Relaxed structures from a DFT study of these cases:
- tetrakis(dimethylamido)hafnium adsorbed on a full inhibitor layer of acetic acid (bound by AcOH + OH* → C2H3O2* + H2O; 4.1 per nm²) on amorphous MoO3 with 4.1 OH per nm² (a model of molybdenum's native oxide)
- the reaction [C2H3O2]* + Hf(NMe2)4 → NMe2* + [C2H3O2]Hf(NMe2)3* (Hf(NMe2)4 = tetrakis(dimethylamido)hafnium) at a full inhibitor layer of acetic acid (bound by AcOH + OH* → C2H3O2* + H2O; 4.1 per nm²) on amorphous MoO3 with 4.1 OH per nm² (a model of molybdenum's native oxide)
- the reaction Hf(NMe2)4 → Hf(NMe2)3* + NMe2* (Hf(NMe2)4 = tetrakis(dimethylamido)hafnium) at a full inhibitor layer of acetic acid (bound by AcOH + OH* → C2H3O2* + H2O; 4.1 per nm²) on amorphous MoO3 with 4.1 OH per nm² (a model of molybdenum's native oxide)
- tetrakis(dimethylamido)hafnium adsorbed on a full inhibitor layer of acetic acid (bound by AcOH + OH* → C2H3O2* + H2O; 4.1 per nm²), less one molecule per cell, on amorphous MoO3 with 4.1 OH per nm² (a model of molybdenum's native oxide)
- the reaction O-H* + Hf(NMe2)4 → O-Hf(NMe2)3* + HNMe2 (Hf(NMe2)4 = tetrakis(dimethylamido)hafnium) at a full inhibitor layer of acetic acid (bound by AcOH + OH* → C2H3O2* + H2O; 4.1 per nm²), less one molecule per cell, on amorphous MoO3 with 4.1 OH per nm² (a model of molybdenum's native oxide)
- the reaction [C2H3O2]* + Hf(NMe2)4 → NMe2* + [C2H3O2]Hf(NMe2)3* (Hf(NMe2)4 = tetrakis(dimethylamido)hafnium) at a full inhibitor layer of acetic acid (bound by AcOH + OH* → C2H3O2* + H2O; 4.1 per nm²), less one molecule per cell, on amorphous MoO3 with 4.1 OH per nm² (a model of molybdenum's native oxide)
- the reaction Hf(NMe2)4 → Hf(NMe2)3* + NMe2* (Hf(NMe2)4 = tetrakis(dimethylamido)hafnium) at a full inhibitor layer of acetic acid (bound by AcOH + OH* → C2H3O2* + H2O; 4.1 per nm²), less one molecule per cell, on amorphous MoO3 with 4.1 OH per nm² (a model of molybdenum's native oxide)

They can include metastable forms and reference structures, such as a clean host or a free molecule. Learned potentials proposed many of the starting structures, and made any amorphous part.

A slab (C18H40HfMo24N4O80), relaxed in r2SCAN+rVV10 with the first 43 atoms held:
167
Lattice="13 0 0 -6.5 11.2583 0 0 0 32.5" pbc="T T F"
O -2.151 4.494 6
O -0.95 9.185 7.229
O 8.567 1.091 7.396
Mo -2.117 4.834 7.626
O -1.539 6.527 7.747
O 6.435 5.624 7.984
O 9.152 5.327 8.115
O -0.499 4.087 8.322
O 10.257 3.019 8.43
O 5.813 8.746 8.506
O 2.169 2.164 8.592
O 3.189 4.625 8.637
Mo -1.074 8.255 8.609
O 0.763 7.199 8.722
Mo 8.963 1.84 8.828
O 2.924 8.847 8.979
O 7.749 3.328 9.081
Mo 7.602 5.463 9.164
O -2.623 8.65 9.317
O 4.824 2.537 9.488
Mo 2.947 3.269 9.6
O 0.022 9.267 9.84
O 9.829 0.616 9.915
O -0.38 1.605 9.937
O 7.693 7.056 9.885
Mo 1.635 8.255 9.87
Mo -0.291 3.282 9.985
O -5.095 9.765 10.029
O 7.378 1.193 10.089
Mo 6.277 8.704 10.109
O -2.503 11.09 10.23
Mo 6.331 2.698 10.397
O 1.331 3.843 10.587
O 6.424 4.612 10.554
O -1.199 6.78 10.633
O 5.244 7.024 10.683
O 5.21 9.742 10.908
Mo -3.538 9.984 10.949
O 9.081 5.018 10.977
O -1.529 3.874 11.064
O 2.178 7.141 11.236
O 3.85 4.557 11.278
O 2.118 9.838 11.312
O 3.038 2.056 11.473
Mo 9.031 0.251 11.628
O 9.082 2.444 11.622
Mo 4.864 5.786 11.915
O 5.974 2.461 12.055
O -2.752 8.566 12.056
Mo -1.546 7.21 12.239
Mo 9.675 4.003 12.263
O -4.041 10.874 12.363
O 10.328 0.206 12.682
O 7.558 0.569 12.806
O 0.05 7.789 12.849
O -2.167 5.755 12.983
O 7.078 8.735 12.996
O 0.877 1.756 13.143
O 6.092 5.17 13.08
O 3.854 6.684 13.084
Mo 2.805 1.696 13.158
Mo 1.941 7.259 13.228
O 11.086 2.99 13.412
O 4.571 0.826 13.602
O 8.596 4.284 13.603
O 3.192 3.165 13.874
Mo 6.303 1.239 13.957
Mo -0.589 2.124 14.242
O 1.505 5.921 14.167
O 2.276 8.576 14.234
O 6.489 2.893 14.607
Mo 7.312 8.415 14.648
O 7.518 6.591 14.748
Mo 6.822 4.829 14.862
O -3.974 8.772 15.036
O 11.883 0.688 15.098
O 2.433 0.847 15.159
O 6.71 0.313 15.308
O 5.378 7.795 15.261
O 0.026 3.171 15.414
O -1.613 7.515 15.45
O 6.779 9.861 15.748
O 5.479 5.098 15.812
H 3.362 6.339 15.847
O 9.655 2.259 15.914
C 4.463 8.177 16.046
O -2.229 5.012 16.236
H 0.297 5.757 16.18
O -1.794 10.134 16.19
O 8.03 4.422 16.326
C 3.465 7.176 16.53
Mo -2.592 8.361 16.525
O 4.352 9.349 16.519
H 2.513 7.667 16.714
H 10.21 0.893 16.81
Mo 2.364 1.197 16.877
Mo 9.472 3.553 16.992
Mo 5.759 10.789 17.002
C -1.427 11.03 17.03
O 2.578 2.843 17.071
C -1.297 4.691 17.055
O -4.121 7.166 17.141
O 4.422 0.839 17.159
O 0.567 0.927 17.18
C -0.034 5.439 17.167
O 10.752 0.475 17.514
H 3.848 6.784 17.478
H 0.417 10.059 17.486
H 0.722 4.819 17.645
O -3.951 10.113 17.626
O -1.589 3.713 17.824
H -0.234 6.329 17.774
H 6.571 2.87 17.9
C -0.26 10.788 17.922
H 6.75 0.469 18.126
H 5.267 4.055 18.072
O -1.866 8.131 18.055
H 6.433 6.166 18.228
C 8.492 6.494 18.167
H 6.882 7.876 18.448
O 8.884 2.873 18.498
O 6.15 10.039 18.46
C 5.874 3.31 18.612
O 9.154 5.543 18.651
C 7.146 6.851 18.701
C -3.956 10.58 18.812
H 5.167 2.527 18.927
H -0.648 10.396 18.868
O 2.511 0.58 18.952
H -1.106 1.969 19.619
N 6.558 3.881 19.745
H 7.093 6.671 19.774
H -3.176 8.923 19.862
C -3.931 9.695 20.002
H 10.319 1.343 20.146
H -4.906 9.208 20.073
H -0.431 4.138 20.209
H 4.995 5.226 20.22
C 11.133 2.017 20.41
Hf 8.563 3.89 20.418
N 10.656 3.36 20.594
H -3.195 6.826 20.641
C 5.578 4.405 20.672
H 6.356 1.706 20.922
C -1.268 4.258 20.91
H -1.595 5.297 20.885
H -3.748 10.267 20.907
H 4.848 3.635 20.969
H 11.61 1.645 21.332
H 7.383 0.428 21.597
H 6.045 4.798 21.577
C -3.642 6.73 21.631
C 7.031 1.463 21.741
N 8.139 2.39 21.784
N 8.663 5.475 21.776
H -4.321 7.582 21.786
H -0.867 4.055 21.918
H -2.837 6.835 22.376
H 6.463 1.471 22.685
H 9.474 1.082 22.786
C 9.009 2.075 22.897
H 9.809 2.81 22.986
C 8.081 5.4 23.103
H 7.548 4.46 23.245
H 7.38 6.231 23.279
H 8.444 2.057 23.842
H 8.856 5.469 23.881

A slab (C18H40HfMo24N4O80), relaxed in r2SCAN+rVV10 with the first 43 atoms held:
167
Lattice="13 0 0 -6.5 11.2583 0 0 0 32.5" pbc="T T F"
O -2.151 4.494 6
O -0.95 9.185 7.229
O 8.567 1.091 7.396
Mo -2.117 4.834 7.626
O -1.539 6.527 7.747
O 6.435 5.624 7.984
O 9.152 5.327 8.115
O -0.499 4.087 8.322
O 10.257 3.019 8.43
O 5.813 8.746 8.506
O 2.169 2.164 8.592
O 3.189 4.625 8.637
Mo -1.074 8.255 8.609
O 0.763 7.199 8.722
Mo 8.963 1.84 8.828
O 2.924 8.847 8.979
O 7.749 3.328 9.081
Mo 7.602 5.463 9.164
O -2.623 8.65 9.317
O 4.824 2.537 9.488
Mo 2.947 3.269 9.6
O 0.022 9.267 9.84
O 9.829 0.616 9.915
O -0.38 1.605 9.937
O 7.693 7.056 9.885
Mo 1.635 8.255 9.87
Mo -0.291 3.282 9.985
O -5.095 9.765 10.029
O 7.378 1.193 10.089
Mo 6.277 8.704 10.109
O -2.503 11.09 10.23
Mo 6.331 2.698 10.397
O 1.331 3.843 10.587
O 6.424 4.612 10.554
O -1.199 6.78 10.633
O 5.244 7.024 10.683
O 5.21 9.742 10.908
Mo -3.538 9.984 10.949
O 9.081 5.018 10.977
O -1.529 3.874 11.064
O 2.178 7.141 11.236
O 3.85 4.557 11.278
O 2.118 9.838 11.312
O 3.039 2.055 11.467
Mo 9.032 0.251 11.629
O 9.083 2.444 11.622
Mo 4.863 5.786 11.915
O 5.974 2.461 12.054
O -2.752 8.566 12.056
Mo -1.546 7.211 12.238
Mo 9.675 4.003 12.263
O -4.041 10.874 12.363
O 10.329 0.205 12.683
O 7.559 0.57 12.807
O 0.05 7.791 12.849
O -2.166 5.756 12.983
O 7.078 8.736 12.997
O 0.878 1.755 13.14
O 6.093 5.172 13.077
O 3.853 6.684 13.085
Mo 2.806 1.694 13.152
Mo 1.941 7.26 13.228
O 11.086 2.991 13.413
O 4.572 0.824 13.598
O 8.596 4.284 13.603
O 3.193 3.163 13.87
Mo 6.303 1.239 13.956
Mo -0.586 2.127 14.24
O 1.504 5.923 14.167
O 2.277 8.577 14.234
O 6.486 2.895 14.606
Mo 7.313 8.417 14.649
O 7.517 6.592 14.749
Mo 6.819 4.829 14.861
O -3.974 8.776 15.037
O 11.885 0.694 15.1
O 2.438 0.845 15.157
O 6.709 0.315 15.309
O 5.377 7.798 15.263
O 0.033 3.176 15.409
O -1.622 7.511 15.458
O 6.778 9.865 15.746
O 5.474 5.099 15.809
H 3.363 6.341 15.848
O 9.639 2.246 15.914
C 4.464 8.179 16.05
O -2.243 5.01 16.229
H 0.284 5.761 16.171
O -1.782 10.128 16.194
O 8.024 4.42 16.327
C 3.465 7.178 16.532
Mo -2.597 8.363 16.531
O 4.355 9.35 16.528
H 2.513 7.669 16.715
H 10.213 0.891 16.817
Mo 2.372 1.194 16.875
Mo 9.465 3.545 16.987
C -1.307 4.69 17.044
Mo 5.763 10.789 17.007
C -1.415 11.026 17.033
O 2.587 2.84 17.069
O -4.136 7.178 17.143
O 4.433 0.835 17.16
O 0.575 0.926 17.179
C -0.047 5.441 17.157
O 10.759 0.478 17.521
H 3.846 6.786 17.481
H 0.429 10.057 17.488
H 0.71 4.823 17.635
O -3.946 10.119 17.623
O -1.594 3.707 17.809
H -0.25 6.33 17.765
H 6.566 2.87 17.906
C -0.249 10.785 17.924
H 6.761 0.466 18.13
H 5.25 4.041 18.085
O -1.876 8.128 18.063
H 6.418 6.132 18.207
C 8.474 6.497 18.162
H 6.836 7.852 18.415
O 8.881 2.876 18.499
O 6.159 10.038 18.462
C 5.868 3.302 18.622
O 9.143 5.556 18.654
C 7.114 6.834 18.679
C -3.955 10.581 18.812
H 5.172 2.512 18.941
H -0.637 10.392 18.87
O 2.515 0.579 18.957
H -1.088 2.013 19.63
N 6.553 3.88 19.751
H 7.054 6.664 19.753
H -3.102 8.99 19.9
H -4.857 9.109 19.999
C -3.933 9.688 19.996
H 10.352 1.379 20.195
H -0.418 4.172 20.177
H 4.975 5.206 20.23
C 11.16 2.073 20.428
Hf 8.56 3.911 20.413
N 10.664 3.414 20.576
H -3.239 6.866 20.633
C 5.572 4.396 20.682
H -1.605 5.374 20.723
C -1.273 4.343 20.844
H 6.384 1.704 20.939
H -3.859 10.263 20.914
H 4.854 3.618 20.988
H 11.652 1.736 21.356
H 7.429 0.44 21.615
H 6.04 4.799 21.582
C -3.662 6.755 21.63
C 7.066 1.471 21.756
N 8.164 2.412 21.787
N 8.651 5.495 21.774
H -4.342 7.601 21.813
H -0.898 4.23 21.876
H -2.841 6.853 22.358
H 6.503 1.479 22.702
H 9.518 1.129 22.797
C 9.041 2.116 22.9
H 9.832 2.863 22.98
C 8.079 5.411 23.104
H 7.548 4.47 23.245
H 7.379 6.24 23.291
H 8.48 2.1 23.847
H 8.86 5.476 23.877

A slab (C18H40HfMo24N4O80, net moment 2 μB), relaxed in r2SCAN+rVV10 with the first 43 atoms held:
167
Lattice="13 0 0 -6.5 11.2583 0 0 0 32.5" pbc="T T F"
O -2.151 4.494 6
O -0.95 9.185 7.229
O 8.567 1.091 7.396
Mo -2.117 4.834 7.626
O -1.539 6.527 7.747
O 6.435 5.624 7.984
O 9.152 5.327 8.115
O -0.499 4.087 8.322
O 10.257 3.019 8.43
O 5.813 8.746 8.506
O 2.169 2.164 8.592
O 3.189 4.625 8.637
Mo -1.074 8.255 8.609
O 0.763 7.199 8.722
Mo 8.963 1.84 8.828
O 2.924 8.847 8.979
O 7.749 3.328 9.081
Mo 7.602 5.463 9.164
O -2.623 8.65 9.317
O 4.824 2.537 9.488
Mo 2.947 3.269 9.6
O 0.022 9.267 9.84
O 9.829 0.616 9.915
O -0.38 1.605 9.937
O 7.693 7.056 9.885
Mo 1.635 8.255 9.87
Mo -0.291 3.282 9.985
O -5.095 9.765 10.029
O 7.378 1.193 10.089
Mo 6.277 8.704 10.109
O -2.503 11.09 10.23
Mo 6.331 2.698 10.397
O 1.331 3.843 10.587
O 6.424 4.612 10.554
O -1.199 6.78 10.633
O 5.244 7.024 10.683
O 5.21 9.742 10.908
Mo -3.538 9.984 10.949
O 9.081 5.018 10.977
O -1.529 3.874 11.064
O 2.178 7.141 11.236
O 3.85 4.557 11.278
O 2.118 9.838 11.312
O 3.037 2.054 11.473
Mo 9.034 0.25 11.629
O 9.085 2.447 11.625
Mo 4.858 5.791 11.916
O 5.974 2.459 12.054
O -2.758 8.561 12.057
Mo -1.546 7.21 12.238
Mo 9.677 4.005 12.264
O -4.039 10.872 12.365
O 10.33 0.204 12.684
O 7.561 0.569 12.8
O 0.047 7.794 12.847
O -2.159 5.75 12.984
O 7.06 8.783 13.037
O 0.877 1.736 13.15
O 6.097 5.191 13.061
O 3.849 6.689 13.091
Mo 2.808 1.695 13.157
Mo 1.942 7.26 13.228
O 11.087 2.97 13.415
O 4.562 0.831 13.607
O 8.602 4.29 13.608
O 3.179 3.169 13.873
Mo 6.305 1.226 13.96
Mo -0.59 2.101 14.247
O 1.495 5.919 14.157
O 2.265 8.574 14.243
O 6.508 2.861 14.622
Mo 7.327 8.421 14.674
O 7.534 6.628 14.751
Mo 6.811 4.825 14.853
O -3.971 8.837 15.044
O 11.899 0.665 15.119
O 2.433 0.863 15.187
O 6.709 0.272 15.293
O 5.368 7.827 15.262
O 0.028 3.155 15.412
O -1.637 7.535 15.454
O 5.476 5.078 15.816
H 3.371 6.349 15.84
O 9.644 2.258 15.908
O 6.795 9.835 15.851
H 0.297 5.77 16.09
C 4.466 8.186 16.069
O -2.222 5.003 16.189
O -1.789 10.161 16.211
O 8.051 4.443 16.351
C 3.469 7.176 16.536
Mo -2.591 8.398 16.537
O 4.361 9.347 16.577
H 2.515 7.662 16.723
H 10.211 0.891 16.815
Mo 2.364 1.207 16.903
Mo 9.477 3.568 16.969
C -1.279 4.71 17.007
C -1.412 11.058 17.05
O 2.577 2.853 17.105
C -0.021 5.47 17.086
O -4.125 7.214 17.147
Mo 5.763 10.79 17.051
O 0.569 0.94 17.213
O 4.435 0.863 17.189
O 10.749 0.49 17.53
H 3.848 6.772 17.481
H 0.424 10.064 17.491
H 0.746 4.865 17.565
H -0.218 6.372 17.676
O -3.937 10.147 17.656
O -1.557 3.751 17.802
C -0.235 10.81 17.925
H 6.572 2.833 18.012
H 6.795 0.486 18.103
H 5.241 3.99 18.135
O -1.855 8.148 18.06
H 6.443 6.151 18.247
C 8.493 6.539 18.172
H 6.846 7.884 18.408
O 8.944 2.907 18.514
O 6.139 10.085 18.537
C 5.869 3.291 18.709
O 9.173 5.606 18.667
C 7.136 6.874 18.693
C -3.944 10.605 18.848
H -0.613 10.444 18.886
O 2.516 0.602 18.997
H 5.192 2.505 19.076
H -0.925 2.133 19.576
N 6.556 3.947 19.8
H 7.088 6.731 19.772
H -3.097 8.988 19.904
C -3.909 9.704 20.026
H -4.847 9.146 20.054
H 10.542 1.489 20.219
H -0.197 4.225 20.233
H 4.943 5.273 20.167
H -1.46 5.488 20.214
C 11.342 2.206 20.388
Hf 8.536 3.965 20.368
N 10.823 3.544 20.456
C -1.157 4.537 20.654
C 5.574 4.535 20.691
H -3.13 6.87 20.665
H 6.672 1.543 20.783
H -3.796 10.272 20.945
H 4.893 3.771 21.097
H 11.868 1.958 21.321
H 7.847 0.374 21.421
H 6.048 5.046 21.532
C 7.366 1.348 21.601
N 8.341 2.414 21.704
H -1.022 4.702 21.733
C -3.534 6.728 21.667
N 8.734 5.487 21.768
H -4.178 7.59 21.901
H -2.693 6.767 22.379
H 6.783 1.248 22.531
H 9.797 1.261 22.732
C 9.215 2.192 22.833
H 9.921 3.017 22.949
C 8.166 5.372 23.1
H 7.617 4.437 23.213
H 7.477 6.204 23.311
H 8.642 2.107 23.769
H 8.948 5.403 23.875

A slab (C18H40HfMo24N4O80), relaxed in r2SCAN+rVV10 with the first 43 atoms held:
167
Lattice="13 0 0 -6.5 11.2583 0 0 0 32.5" pbc="T T F"
O -2.151 4.494 6
O -0.95 9.185 7.229
O 8.567 1.091 7.396
Mo -2.117 4.834 7.626
O -1.539 6.527 7.747
O 6.435 5.624 7.984
O 9.152 5.327 8.115
O -0.499 4.087 8.322
O 10.257 3.019 8.43
O 5.813 8.746 8.506
O 2.169 2.164 8.592
O 3.189 4.625 8.637
Mo -1.074 8.255 8.609
O 0.763 7.199 8.722
Mo 8.963 1.84 8.828
O 2.924 8.847 8.979
O 7.749 3.328 9.081
Mo 7.602 5.463 9.164
O -2.623 8.65 9.317
O 4.824 2.537 9.488
Mo 2.947 3.269 9.6
O 0.022 9.267 9.84
O 9.829 0.616 9.915
O -0.38 1.605 9.937
O 7.693 7.056 9.885
Mo 1.635 8.255 9.87
Mo -0.291 3.282 9.985
O -5.095 9.765 10.029
O 7.378 1.193 10.089
Mo 6.277 8.704 10.109
O -2.503 11.09 10.23
Mo 6.331 2.698 10.397
O 1.331 3.843 10.587
O 6.424 4.612 10.554
O -1.199 6.78 10.633
O 5.244 7.024 10.683
O 5.21 9.742 10.908
Mo -3.538 9.984 10.949
O 9.081 5.018 10.977
O -1.529 3.874 11.064
O 2.178 7.141 11.236
O 3.85 4.557 11.278
O 2.118 9.838 11.312
O 3.015 2.05 11.453
Mo 9.032 0.249 11.628
O 9.087 2.453 11.664
Mo 4.889 5.768 11.926
O 5.986 2.464 12.056
O -2.742 8.588 12.062
Mo -1.542 7.222 12.232
Mo 9.658 4.026 12.285
O -4.069 10.862 12.362
O 10.329 0.208 12.684
O 7.557 0.554 12.818
O 0.04 7.771 12.872
O -2.187 5.786 13.001
O 0.839 1.697 13.128
Mo 2.772 1.669 13.127
O 6.086 5.142 13.075
O 3.872 6.696 13.098
O 6.974 8.707 13.083
Mo 2 7.288 13.226
O 4.554 0.841 13.521
O 11.084 3.089 13.454
O 8.561 4.324 13.614
O 3.108 3.131 13.88
Mo 6.279 1.195 13.953
O 2.283 8.693 14.126
Mo -0.573 2.207 14.236
O 1.521 6.036 14.257
O 6.568 2.824 14.637
Mo 7.198 8.433 14.738
O 7.392 6.581 14.82
Mo 6.881 4.776 14.992
O 2.499 0.741 15.134
O -4.119 8.795 15.108
O 11.81 0.849 15.159
O 6.556 0.168 15.258
O 0.166 3.242 15.339
O 5.244 7.935 15.383
O 5.356 4.98 15.663
O 6.696 10.003 15.7
H 3.289 6.52 16.048
O -2.496 6.889 16.074
C 4.308 8.407 16.095
O 7.878 4.442 16.425
H 2.258 7.943 16.4
O -1.881 9.681 16.368
H -0.666 5.078 16.45
O 4.248 9.605 16.518
C 3.23 7.479 16.554
Mo 2.496 1.091 16.849
Mo -3.088 8.206 16.931
O 2.841 2.715 17.014
O 10.276 3.328 17.009
Mo 5.758 10.95 16.993
H 10.702 1.664 17.091
C -1.433 10.645 17.097
O 4.484 0.496 17.169
O 0.676 0.972 17.162
H 5.721 6.411 17.349
O 8.015 7.626 17.346
H 0.563 9.982 17.311
O 7.595 1.99 17.495
C -0.884 4.844 17.491
O 10.955 0.863 17.599
C -2.277 4.364 17.628
H 3.362 7.33 17.628
H -0.193 4.046 17.772
O -4.063 10.181 17.807
C -0.233 10.39 17.932
Mo 8.377 3.333 18.133
H -0.747 5.722 18.118
H 5.513 7.939 18.228
C 5.957 6.944 18.267
H 6.584 0.05 18.412
O 9.906 4.931 18.41
C 7.424 7.146 18.406
O 6.062 10.109 18.429
O -2.42 8.021 18.478
H -0.51 9.636 18.676
H 8.654 0.426 18.96
O 2.574 0.703 19.037
C -4.046 10.712 18.982
H 5.556 6.418 19.13
O 7.294 4.336 19.166
O 8.026 6.913 19.46
N 9.253 2.347 19.564
C 9.165 0.913 19.783
H 10.163 0.477 19.878
H -3.696 8.955 20.143
H 11.208 2.71 20.218
C -4.214 9.908 20.217
H -5.282 9.695 20.311
H 5.65 2.949 20.473
C 10.176 2.941 20.518
H -2.607 6.348 20.546
H 10.074 4.021 20.571
H 8.621 0.738 20.721
Hf 7.422 5.331 20.998
H 3.689 6.211 21.041
H 5.194 8.283 20.965
H 6.574 1.598 21.135
H -3.887 10.483 21.08
C 6.124 2.573 21.383
H 10.008 2.515 21.511
H 4.394 4.705 21.65
N 5.736 6.315 21.564
C -2.709 6.478 21.625
C 5.78 7.753 21.735
H 6.809 8.116 21.675
C 4.405 5.789 21.764
H -2.515 7.539 21.848
N 7.112 3.503 21.891
H 5.333 2.378 22.123
H -1.917 5.897 22.123
N 8.974 6.083 22.072
H 5.378 8.052 22.714
H 4.024 6.027 22.769
H 8.189 1.991 22.9
C 7.736 2.98 23.083
H 8.524 3.647 23.435
C 8.754 6.385 23.472
H -4.109 7.458 23.678
H 7.736 6.116 23.774
H 7.012 2.842 23.901
H 9.449 5.837 24.126

A slab (C18H40HfMo24N4O80), relaxed in r2SCAN+rVV10 with the first 43 atoms held:
167
Lattice="13 0 0 -6.5 11.2583 0 0 0 32.5" pbc="T T F"
O -2.151 4.494 6
O -0.95 9.185 7.229
O 8.567 1.091 7.396
Mo -2.117 4.834 7.626
O -1.539 6.527 7.747
O 6.435 5.624 7.984
O 9.152 5.327 8.115
O -0.499 4.087 8.322
O 10.257 3.019 8.43
O 5.813 8.746 8.506
O 2.169 2.164 8.592
O 3.189 4.625 8.637
Mo -1.074 8.255 8.609
O 0.763 7.199 8.722
Mo 8.963 1.84 8.828
O 2.924 8.847 8.979
O 7.749 3.328 9.081
Mo 7.602 5.463 9.164
O -2.623 8.65 9.317
O 4.824 2.537 9.488
Mo 2.947 3.269 9.6
O 0.022 9.267 9.84
O 9.829 0.616 9.915
O -0.38 1.605 9.937
O 7.693 7.056 9.885
Mo 1.635 8.255 9.87
Mo -0.291 3.282 9.985
O -5.095 9.765 10.029
O 7.378 1.193 10.089
Mo 6.277 8.704 10.109
O -2.503 11.09 10.23
Mo 6.331 2.698 10.397
O 1.331 3.843 10.587
O 6.424 4.612 10.554
O -1.199 6.78 10.633
O 5.244 7.024 10.683
O 5.21 9.742 10.908
Mo -3.538 9.984 10.949
O 9.081 5.018 10.977
O -1.529 3.874 11.064
O 2.178 7.141 11.236
O 3.85 4.557 11.278
O 2.118 9.838 11.312
O 3.013 2.051 11.453
Mo 9.034 0.25 11.629
O 9.088 2.453 11.661
Mo 4.889 5.767 11.926
O 5.985 2.464 12.056
O -2.741 8.588 12.062
Mo -1.542 7.221 12.232
Mo 9.659 4.026 12.285
O -4.07 10.861 12.363
O 10.331 0.207 12.684
O 7.56 0.556 12.818
O 0.039 7.771 12.872
O -2.187 5.785 13.001
O 0.838 1.69 13.132
Mo 2.77 1.667 13.127
O 6.084 5.141 13.076
O 3.872 6.697 13.098
O 6.982 8.703 13.089
Mo 2 7.289 13.226
O 4.552 0.84 13.516
O 11.085 3.085 13.453
O 8.563 4.321 13.614
O 3.104 3.13 13.881
Mo 6.277 1.193 13.95
O 2.282 8.695 14.125
Mo -0.574 2.204 14.239
O 1.523 6.038 14.258
O 6.563 2.82 14.639
Mo 7.201 8.428 14.745
O 7.388 6.575 14.827
Mo 6.874 4.772 14.996
O 2.504 0.738 15.139
O -4.116 8.785 15.123
O 11.808 0.849 15.165
O 6.55 0.161 15.253
O 0.167 3.242 15.337
O 5.244 7.932 15.386
O 5.349 4.976 15.668
O 6.697 10.001 15.7
H 3.285 6.521 16.052
O -2.497 6.876 16.096
C 4.307 8.406 16.095
O 7.872 4.434 16.426
H 2.256 7.947 16.395
O -1.874 9.666 16.391
H -0.676 5.071 16.479
O 4.248 9.606 16.516
C 3.226 7.482 16.554
Mo 2.498 1.083 16.855
Mo -3.091 8.195 16.949
O 2.844 2.707 17.022
O 10.262 3.31 17.009
Mo 5.76 10.946 16.995
H 10.699 1.654 17.098
C -1.432 10.633 17.118
O 4.485 0.485 17.18
O 0.677 0.967 17.165
H 5.712 6.403 17.349
H 0.598 10.094 17.305
O 8.01 7.615 17.359
O 7.583 1.972 17.479
C -0.889 4.805 17.513
O 10.957 0.855 17.607
C -2.286 4.335 17.641
H 3.355 7.337 17.629
H -0.204 3.992 17.762
O -4.067 10.172 17.812
C -0.23 10.386 17.952
Mo 8.362 3.312 18.128
H -0.738 5.661 18.166
H 5.507 7.931 18.228
C 5.947 6.934 18.269
O 9.899 4.9 18.427
C 7.414 7.13 18.413
O 6.063 10.1 18.429
H 6.523 0.021 18.512
O -2.433 8.01 18.5
H -0.456 9.55 18.621
H 8.651 0.397 18.924
O 2.571 0.696 19.04
C -4.052 10.705 18.986
H 5.54 6.408 19.129
O 7.275 4.313 19.157
O 8.011 6.888 19.468
N 9.225 2.315 19.56
C 9.138 0.879 19.765
H 10.135 0.447 19.882
H -3.76 8.926 20.136
C -4.225 9.904 20.225
H 11.164 2.672 20.263
H 5.626 2.919 20.421
H -5.3 9.754 20.35
C 10.126 2.905 20.537
H 10.026 3.985 20.591
H -2.64 6.298 20.567
H 8.571 0.694 20.687
Hf 7.389 5.302 20.996
H 5.114 8.238 20.969
H 6.534 1.567 21.104
H 3.639 6.162 21.121
H -3.844 10.459 21.079
C 6.077 2.542 21.341
H 9.932 2.476 21.525
N 5.703 6.285 21.567
C -2.747 6.435 21.645
H 6.763 8.097 21.602
H 4.377 4.667 21.72
C 5.742 7.725 21.716
C 4.384 5.753 21.822
N 7.052 3.472 21.875
H -2.555 7.497 21.862
H 5.268 2.346 22.061
N 8.933 6.043 22.089
H -1.959 5.856 22.152
H 5.385 8.034 22.71
H 4.04 5.999 22.838
H 8.105 1.962 22.914
C 7.643 2.95 23.084
H 8.417 3.619 23.462
C 8.709 6.353 23.487
H -4.15 7.426 23.687
H 7.69 6.089 23.787
H 6.894 2.808 23.878
H 9.401 5.806 24.145
